Relaxed structures from a DFT study of S on Si's site at the double Shockley stacking fault (6,2) on (0001) in SiC (P63mc); 4H polytype

They can include metastable forms, forms that only their symmetry keeps from distorting, and reference structures, such as a clean host or a free molecule. Many lattices were held, and may come from another functional. Learned potentials proposed many of the starting structures, and made any amorphous part.

A periodic cell with the fault and a point defect at one site (144 C, 1 S and 143 Si atoms), relaxed in r2SCAN:
288
Lattice="9.2277 -5.3276 0 0 10.6552 0 -1.538 0.8879 30.1994" pbc="T T T"
Si 7.664 -2.69 0.014
Si 3.129 0.023 0.028
Si 6.142 -0.043 0.008
Si 9.21 -0.003 0.004
Si 1.584 2.698 0.028
Si 3.034 5.341 0.008
Si 1.502 7.982 0.014
Si 4.602 7.977 0.004
S 0.199 0.115 0.1
C 4.62 -2.664 1.893
C 7.699 -2.665 1.892
C 0.081 0.046 1.901
C 3.106 0.008 1.907
C 6.164 -0.008 1.897
C 1.561 2.683 1.907
C 4.625 2.669 1.892
C 7.692 2.668 1.876
C 0.004 5.331 1.893
C 3.076 5.341 1.897
C 6.158 5.326 1.876
C 1.542 7.999 1.892
Si 7.679 -4.433 2.504
Si 3.09 -1.771 2.526
Si 6.156 -1.776 2.528
Si 4.641 0.896 2.531
Si 7.697 0.894 2.519
Si 0.012 3.56 2.526
Si 3.098 3.569 2.531
Si 6.163 3.557 2.514
Si 1.541 6.218 2.528
Si 4.623 6.217 2.519
Si 0.001 8.865 2.504
Si 1.604 0.925 2.555
C 7.71 -4.441 4.397
C 3.087 -1.77 4.418
C 6.163 -1.775 4.418
C 1.563 0.901 4.433
C 4.63 0.894 4.422
C 7.701 0.894 4.414
C 0.012 3.556 4.418
C 3.091 3.561 4.422
C 6.162 3.556 4.411
C 1.546 6.223 4.418
C 4.627 6.22 4.414
C 0.01 8.896 4.397
Si 4.625 -2.661 5.042
Si 7.703 -2.661 5.036
Si 0.018 0.009 5.038
Si 6.166 0.004 5.043
Si 4.627 2.67 5.044
Si 7.698 2.672 5.035
Si 0.009 5.334 5.042
Si 3.088 5.336 5.043
Si 6.164 5.329 5.034
Si 1.548 8 5.036
Si 3.096 0.005 5.05
Si 1.553 2.677 5.051
C 4.623 -2.66 6.928
C 7.7 -2.663 6.923
C 0.011 0.005 6.923
C 3.088 0.004 6.933
C 6.163 0.003 6.928
C 1.548 2.671 6.933
C 4.624 2.669 6.929
C 7.701 2.67 6.922
C 0.009 5.332 6.927
C 3.085 5.334 6.928
C 6.163 5.333 6.922
C 1.544 7.998 6.923
Si 6.161 -3.549 7.558
Si 1.548 -0.883 7.56
Si 4.625 -0.885 7.563
Si 7.7 -0.886 7.559
Si 0.01 1.78 7.56
Si 3.086 1.781 7.562
Si 6.162 1.78 7.558
Si 1.547 4.446 7.563
Si 4.624 4.445 7.559
Si 7.7 4.444 7.557
Si 0.008 7.108 7.558
Si 3.084 7.109 7.559
C 7.697 4.443 9.449
C 6.159 -3.549 9.45
C 1.544 -0.885 9.451
C 4.622 -0.885 9.453
C 7.697 -0.887 9.451
C 0.007 1.778 9.451
C 3.083 1.779 9.453
C 6.16 1.779 9.451
C 1.545 4.443 9.453
C 4.621 4.443 9.451
C 0.007 7.106 9.45
C 3.082 7.107 9.451
Si 4.621 -2.662 10.077
Si 7.696 -2.662 10.078
Si 0.007 0.002 10.078
Si 3.083 0.002 10.078
Si 6.159 0.002 10.078
Si 1.545 2.667 10.078
Si 4.621 2.667 10.077
Si 7.697 2.667 10.077
Si 0.006 5.33 10.078
Si 3.083 5.331 10.078
Si 6.159 5.33 10.077
Si 1.544 7.994 10.078
C 4.618 -2.663 11.963
C 7.694 -2.662 11.964
C 0.004 0.002 11.964
C 3.08 0.001 11.964
C 6.156 0.002 11.964
C 1.542 2.665 11.964
C 4.618 2.666 11.964
C 7.694 2.666 11.963
C 0.004 5.329 11.964
C 3.08 5.33 11.964
C 6.156 5.329 11.963
C 1.542 7.993 11.964
Si 7.694 -4.438 12.592
Si 3.08 -1.775 12.592
Si 6.155 -1.775 12.592
Si 1.542 0.889 12.592
Si 4.618 0.889 12.592
Si 7.694 0.89 12.592
Si 0.004 3.553 12.592
Si 3.08 3.553 12.592
Si 6.156 3.553 12.592
Si 1.542 6.217 12.592
Si 4.618 6.217 12.592
Si 0.004 8.881 12.592
C 7.691 -4.439 14.479
C 3.077 -1.776 14.478
C 6.153 -1.775 14.478
C 1.539 0.888 14.479
C 4.615 0.889 14.478
C 7.691 0.889 14.478
C 0.001 3.552 14.478
C 3.077 3.552 14.478
C 6.153 3.552 14.478
C 1.539 6.216 14.478
C 4.615 6.216 14.479
C 0.001 8.88 14.478
Si 6.153 -3.551 15.106
Si 1.539 -0.888 15.106
Si 4.615 -0.888 15.106
Si 7.69 -0.888 15.106
Si 0.001 1.776 15.106
Si 3.077 1.776 15.106
Si 6.152 1.776 15.106
Si 1.539 4.44 15.106
Si 4.615 4.44 15.106
Si 7.691 4.44 15.106
Si 0.001 7.104 15.106
Si 3.077 7.104 15.106
C 4.612 -0.889 16.992
C 7.688 -0.889 16.992
C -0.002 1.775 16.993
C 3.074 1.775 16.993
C 6.15 1.775 16.993
C 1.536 4.439 16.993
C 4.612 4.439 16.993
C 7.688 4.439 16.993
C -0.002 7.102 16.993
C 3.074 7.103 16.993
C 6.15 7.103 16.993
C 1.536 9.766 16.992
Si 7.687 -2.665 17.621
Si 3.073 -0.001 17.62
Si 6.149 -0.001 17.62
Si 1.535 2.663 17.621
Si 4.611 2.663 17.62
Si 7.687 2.663 17.62
Si -0.003 5.326 17.62
Si 3.073 5.326 17.62
Si 6.149 5.327 17.62
Si 1.536 7.99 17.62
Si 4.611 7.991 17.62
Si -0.002 10.654 17.62
C 7.684 -2.666 19.507
C 3.069 -0.001 19.506
C 6.146 -0.002 19.507
C 1.532 2.662 19.507
C 4.608 2.662 19.507
C 7.684 2.662 19.506
C -0.006 5.325 19.506
C 3.07 5.326 19.507
C 6.146 5.326 19.506
C 1.532 7.989 19.507
C 4.608 7.99 19.507
C -0.006 10.653 19.507
Si 6.145 -1.777 20.134
Si 1.531 0.886 20.135
Si 4.606 0.885 20.134
Si 7.684 0.885 20.133
Si -0.007 3.549 20.135
Si 3.069 3.55 20.134
Si 6.146 3.55 20.134
Si 1.53 6.213 20.134
Si 4.607 6.214 20.134
Si 7.683 6.214 20.134
Si -0.006 8.877 20.134
Si 3.069 8.878 20.133
C 6.143 -1.779 22.02
C 1.527 0.885 22.022
C 4.601 0.883 22.019
C 7.681 0.884 22.018
C -0.01 3.547 22.022
C 3.065 3.548 22.02
C 6.142 3.548 22.019
C 1.525 6.211 22.019
C 4.603 6.213 22.019
C 7.68 6.213 22.019
C -0.01 8.877 22.02
C 3.065 8.878 22.019
Si 6.14 1.769 22.647
Si 4.603 4.436 22.65
Si 3.062 7.101 22.647
Si 4.604 -0.893 22.653
Si 7.68 -0.892 22.654
Si -0.012 1.772 22.656
Si 3.065 1.772 22.655
Si 1.527 4.436 22.655
Si 7.68 4.437 22.652
Si -0.012 7.102 22.653
Si 6.142 7.1 22.652
Si 1.527 9.765 22.654
C 4.603 -0.897 24.548
C 7.68 -0.894 24.548
C 3.063 1.771 24.549
C 6.137 1.762 24.532
C 1.525 4.435 24.549
C 4.601 4.435 24.538
C 7.677 4.435 24.544
C -0.016 7.103 24.548
C 3.054 7.102 24.532
C 6.14 7.098 24.544
C 1.526 9.765 24.548
C -0.016 1.769 24.552
Si 6.144 -1.785 25.173
Si 1.525 0.884 25.175
Si 4.602 0.879 25.171
Si 7.674 0.884 25.169
Si -0.012 3.546 25.175
Si 3.068 3.549 25.174
Si 6.139 3.535 25.157
Si 1.522 6.213 25.171
Si 4.591 6.216 25.157
Si 7.67 6.207 25.179
Si -0.014 8.88 25.173
Si 3.063 8.872 25.169
C 6.141 3.519 27.02
C 4.579 6.224 27.02
C 6.148 -1.787 27.069
C 1.52 0.883 27.07
C 4.599 0.874 27.056
C 7.675 0.881 27.056
C -0.015 3.541 27.07
C 3.068 3.549 27.06
C 1.518 6.212 27.056
C 7.652 6.195 27.079
C -0.013 8.884 27.07
C 3.061 8.872 27.057
Si 7.679 -2.693 27.68
Si 3.065 -0.012 27.689
Si 6.14 -0.009 27.686
Si 1.535 2.663 27.692
Si 4.607 2.656 27.695
Si 7.668 2.662 27.681
Si -0.017 5.326 27.689
Si 3.065 5.328 27.695
Si 6.064 5.278 27.691
Si 1.523 7.988 27.686
Si 4.6 7.975 27.681
Si -0.032 10.663 27.681
C 5.816 5.134 29.436
C 3.071 -0.028 29.583
C 6.154 -0.035 29.581
C 0.036 0.05 29.625
C 4.58 2.585 29.586
C -1.477 2.67 29.625
C 1.543 2.667 29.587
C 7.665 2.662 29.576
C -0.027 5.338 29.583
C 2.99 5.338 29.586
C 1.509 8.011 29.581
C 4.6 7.971 29.576
Si 6.091 3.536 30.167
Si 3.083 3.556 30.196
Si 4.569 6.171 30.167

A periodic cell with the fault and a point defect at one site (144 C, 1 S and 143 Si atoms), relaxed in r2SCAN:
288
Lattice="9.2277 -5.3276 0 0 10.6552 0 -1.538 0.8879 30.1994" pbc="T T T"
Si 4.622 -2.65 0.004
Si 3.068 0.032 0.014
Si 6.121 0.027 0.008
Si 7.685 2.603 0.028
Si 4.609 2.677 0.004
Si 3.109 5.355 0.007
Si 6.163 5.359 0.014
Si 1.546 7.931 0.028
S 0.001 10.423 0.099
C 7.695 -2.671 1.876
C 3.073 -0.01 1.892
C 6.142 -0.009 1.897
C 7.686 2.631 1.906
C 1.537 2.656 1.876
C 4.614 2.656 1.893
C 0.002 5.312 1.892
C 3.09 5.318 1.897
C 6.159 5.317 1.892
C 1.546 7.959 1.906
C 4.618 7.984 1.893
C 0.001 10.559 1.9
Si 6.156 -1.787 2.519
Si 1.551 0.891 2.504
Si 4.614 0.881 2.528
Si 7.686 0.857 2.531
Si 0.002 3.536 2.514
Si 3.076 3.54 2.519
Si 6.152 3.535 2.527
Si 1.546 6.185 2.531
Si 4.617 6.209 2.528
Si 7.679 6.219 2.504
Si 3.08 8.862 2.527
Si 0.002 8.801 2.555
C 6.154 -1.791 4.414
C 1.529 0.868 4.397
C 4.612 0.875 4.418
C 7.689 0.868 4.422
C 0.001 3.538 4.411
C 3.076 3.536 4.414
C 6.154 3.537 4.418
C 1.542 6.196 4.422
C 4.619 6.203 4.418
C 7.701 6.196 4.398
C 0.001 8.849 4.433
C 3.077 8.864 4.418
Si 7.695 -2.677 5.034
Si 3.074 -0.015 5.037
Si 6.15 -0.017 5.043
Si 1.535 2.65 5.034
Si 4.613 2.651 5.043
Si 0.002 5.31 5.044
Si 3.08 5.311 5.043
Si 6.156 5.312 5.037
Si 4.617 7.978 5.042
Si 0.001 10.633 5.038
Si 7.687 2.642 5.05
Si 1.544 7.969 5.05
C 7.691 -2.678 6.922
C 3.073 -0.01 6.923
C 6.15 -0.013 6.928
C 1.538 2.65 6.922
C 7.688 2.65 6.933
C 4.614 2.652 6.928
C 0.001 5.315 6.929
C 3.078 5.315 6.928
C 6.156 5.317 6.923
C 1.54 7.978 6.932
C 4.614 7.98 6.928
C 0 10.642 6.923
Si 4.613 -0.899 7.559
Si 7.69 -0.901 7.558
Si 0 1.764 7.557
Si 3.076 1.765 7.558
Si 6.151 1.763 7.562
Si 1.539 4.427 7.558
Si 4.616 4.429 7.559
Si 7.69 4.428 7.56
Si 0 7.091 7.562
Si 3.078 7.091 7.562
Si 6.153 7.093 7.558
Si 1.538 9.755 7.56
C 0 1.767 9.449
C 4.612 -0.896 9.451
C 7.689 -0.897 9.451
C 3.076 1.768 9.45
C 6.151 1.767 9.453
C 1.538 4.431 9.45
C 4.615 4.432 9.451
C 7.69 4.432 9.451
C 0 7.095 9.453
C 3.077 7.095 9.453
C 6.152 7.096 9.45
C 1.538 9.759 9.451
Si 7.69 -2.672 10.077
Si 3.076 -0.007 10.078
Si 6.151 -0.008 10.078
Si 1.538 2.656 10.077
Si 4.614 2.656 10.078
Si 7.69 2.656 10.078
Si 0 5.319 10.077
Si 3.077 5.319 10.078
Si 6.152 5.32 10.078
Si 1.538 7.983 10.078
Si 4.614 7.984 10.078
Si 0 10.648 10.077
C 7.69 -2.67 11.963
C 3.075 -0.005 11.964
C 6.151 -0.006 11.964
C 1.537 2.658 11.963
C 4.613 2.658 11.964
C 7.689 2.658 11.964
C 0 5.322 11.963
C 3.076 5.322 11.964
C 6.152 5.322 11.964
C 1.538 7.986 11.964
C 4.614 7.986 11.964
C 0 10.65 11.963
Si 6.152 -1.781 12.592
Si 1.537 0.883 12.592
Si 4.613 0.883 12.592
Si 7.689 0.882 12.592
Si 0 3.546 12.592
Si 3.075 3.546 12.592
Si 6.151 3.547 12.592
Si 1.538 6.21 12.592
Si 4.614 6.21 12.592
Si 7.689 6.21 12.592
Si 0 8.874 12.592
Si 3.076 8.874 12.592
C 6.152 -1.779 14.478
C 1.538 0.885 14.478
C 4.614 0.885 14.478
C 7.69 0.885 14.478
C 0 3.549 14.478
C 3.076 3.549 14.478
C 6.152 3.549 14.478
C 1.538 6.213 14.478
C 4.614 6.213 14.478
C 7.69 6.213 14.478
C 0 8.877 14.478
C 3.076 8.877 14.478
Si 4.614 -0.89 15.106
Si 7.689 -0.89 15.106
Si 0 1.774 15.106
Si 3.076 1.774 15.106
Si 6.152 1.774 15.106
Si 1.538 4.437 15.106
Si 4.614 4.437 15.106
Si 7.689 4.437 15.106
Si 0 7.101 15.106
Si 3.076 7.101 15.106
Si 6.152 7.101 15.106
Si 1.538 9.765 15.106
C 6.152 -3.552 16.993
C 1.538 -0.888 16.992
C 4.614 -0.888 16.993
C 7.69 -0.888 16.993
C 0 1.776 16.993
C 3.076 1.776 16.992
C 6.152 1.776 16.992
C 1.538 4.44 16.993
C 4.614 4.44 16.992
C 7.69 4.44 16.993
C 0 7.104 16.992
C 3.076 7.104 16.992
Si 4.614 -2.663 17.62
Si 7.69 -2.663 17.62
Si 0 0.001 17.62
Si 3.076 0.001 17.62
Si 6.152 0.001 17.62
Si 1.538 2.664 17.62
Si 4.614 2.665 17.62
Si 7.69 2.665 17.62
Si 0 5.328 17.62
Si 3.076 5.328 17.62
Si 6.152 5.328 17.62
Si 1.538 7.992 17.62
C 4.613 -2.661 19.506
C 7.689 -2.66 19.506
C 0 0.003 19.507
C 3.076 0.004 19.506
C 6.152 0.004 19.507
C 1.538 2.667 19.506
C 4.614 2.668 19.506
C 7.69 2.668 19.507
C 0 5.331 19.507
C 3.076 5.331 19.506
C 6.151 5.331 19.507
C 1.537 7.996 19.505
Si 7.689 -4.436 20.133
Si 3.075 -1.772 20.133
Si 6.151 -1.772 20.133
Si 1.538 0.892 20.134
Si 4.613 0.893 20.133
Si 7.689 0.893 20.134
Si 0 3.556 20.133
Si 3.076 3.555 20.133
Si 6.152 3.556 20.135
Si 1.538 6.221 20.133
Si 4.613 6.219 20.134
Si -0.001 8.884 20.135
C 7.689 -4.433 22.019
C 3.073 -1.769 22.018
C 6.15 -1.769 22.018
C 1.537 0.894 22.02
C 4.613 0.898 22.019
C 7.689 0.896 22.02
C 0.001 3.559 22.018
C 3.077 3.558 22.018
C 6.152 3.559 22.022
C 1.538 6.226 22.018
C 4.614 6.222 22.02
C -0.002 8.887 22.022
Si 4.61 -0.878 22.647
Si 7.689 -0.88 22.65
Si 1.54 4.45 22.647
Si 6.152 -3.545 22.652
Si 1.536 -0.881 22.653
Si -0.001 1.783 22.652
Si 3.073 1.784 22.653
Si 6.151 1.784 22.654
Si 4.614 4.447 22.653
Si 7.689 4.448 22.656
Si -0.001 7.112 22.654
Si 3.077 7.111 22.653
C 6.152 -3.542 24.543
C 1.535 -0.88 24.547
C 4.606 -0.872 24.532
C 7.689 -0.878 24.537
C -0.001 1.786 24.543
C 3.071 1.786 24.548
C 6.151 1.786 24.549
C 4.616 4.448 24.547
C 1.545 4.456 24.532
C 0 7.113 24.549
C 3.08 7.114 24.548
C 7.689 4.453 24.552
Si 7.69 -4.422 25.179
Si 3.077 -1.764 25.169
Si 6.142 -1.76 25.157
Si 1.532 0.896 25.172
Si 4.61 0.899 25.171
Si 7.69 0.893 25.173
Si 0.01 3.568 25.156
Si 3.074 3.564 25.169
Si 6.153 3.562 25.175
Si 1.541 6.226 25.171
Si 4.619 6.224 25.172
Si -0.002 8.889 25.175
C 6.129 -1.753 27.019
C 0.025 3.574 27.019
C 7.69 -4.4 27.079
C 3.076 -1.764 27.056
C 1.529 0.894 27.069
C 4.608 0.904 27.056
C 7.69 0.893 27.06
C 3.077 3.564 27.056
C 6.155 3.566 27.07
C 1.544 6.231 27.056
C 4.624 6.222 27.069
C -0.002 8.894 27.07
Si 4.623 -2.647 27.68
Si 7.691 -2.567 27.69
Si -0.021 0.021 27.68
Si 3.073 0.011 27.685
Si 6.148 0.006 27.694
Si 1.53 2.68 27.681
Si 4.609 2.675 27.689
Si 7.69 2.663 27.691
Si 0.005 5.333 27.694
Si 3.08 5.339 27.685
Si 6.174 5.348 27.68
Si 1.544 8.003 27.688
C 7.692 -2.28 29.436
C 4.626 -2.645 29.576
C 3.046 0.013 29.581
C 6.101 0.065 29.586
C 1.529 2.683 29.576
C 4.593 2.679 29.583
C 7.691 2.654 29.586
C 3.108 5.34 29.581
C 6.178 5.268 29.625
C 0.054 5.394 29.586
C 1.561 8.006 29.583
C -0.024 10.595 29.625
Si 6.17 -1.719 30.167
Si -0.015 3.609 30.167
Si -1.537 6.204 30.196
